Computed properties of Pt2Cu2AsPS4 (Cm)

Pt2Cu2AsPS4 was built from PtCuPS2 (Cmc21; itself a constructed crystal) by replacing 50% of the P by As in an ordered pattern.

Structure relaxed by r2SCAN in our DFT code. Also run on that structure: mTASK (VASP). Relaxed separately: PBEsol (our DFT code) and the machine-learned potential PET-MAD-S 1.6.

Computing times, on virtual CPUs of a shared AMD EPYC server
Method | k-points | One run
r2SCAN (our DFT code) | 8×5×8 | 3.3 min on 1 CPU
PBEsol (our DFT code) | 8×5×8 | 2 min on 1 CPU
r2SCAN+SOC (our DFT code) | 8×5×8 | 3.9 min on 2 CPUs
mTASK (VASP) | 8×5×8 | not given
HISS (our DFT code) | 8×5×8 | 3.6 min on 8 CPUs
HSE06 (our DFT code) | 8×5×8 | 3.7 min on 8 CPUs
PET-MAD-S 1.6 | n/a | under 1 s on 1 CPU
One run is the wall time to compute the 10-atom cell from scratch, at fixed geometry with those k-points, plus any analysis of its bands, orbitals and charges, which differs between methods.

Spin-orbit coupling is left out of the properties listed below, though the crystal holds Pt. The formation energy's elemental references include orthorhombic P and the S8 molecule. mTASK is a more strongly nonlocal form of the meta-GGA TASK, made for the gaps of low-dimensional materials. The density of states is a broadened average over interpolated bands, and can be 20% or more from the value at the Fermi level itself.

Property | r2SCAN | PBEsol | PET-MAD-S 1.6 | mTASK
Band gap (eV) | 0.00 | 0.00 | n/a | 0.14
Formation energy (eV/atom) | −0.527 | −0.485 | −0.518 | n/a
Volume per atom (Å³) | 17.04 | 16.69 | 17.13 | n/a
Bulk modulus (GPa) | n/a | n/a | 109 | n/a
Density of states within 0.4 eV of E_F (states/eV per atom) | 0.15 | 0.17 | n/a | n/a

It has no band gap in r2SCAN.

At 0 K, r2SCAN finds no imaginary vibration at the zone centre. Its r2SCAN energy of mixing from PtCuPS2 and PtCuAsS2 in the Cmc21 structure is +4 meV/atom.

The crystal is monoclinic (Cm). Its primitive cell in extended XYZ format, in Å:
10
Lattice="3.7259 0 0 0 -0.0195 5.805 1.863 -7.8797 0.0264" pbc="T T T"
As 1.863 -3.68 5.291
P 3.726 -4.238 2.396
S 1.863 -6.584 0.775
S 3.726 -1.342 3.62
S 1.863 -1.832 0.799
S 3.726 -5.965 3.692
Cu 1.863 -7.092 2.968
Cu 3.726 -0.823 5.803
Pt 1.863 -2.862 2.973
Pt 3.726 -5.075 0.175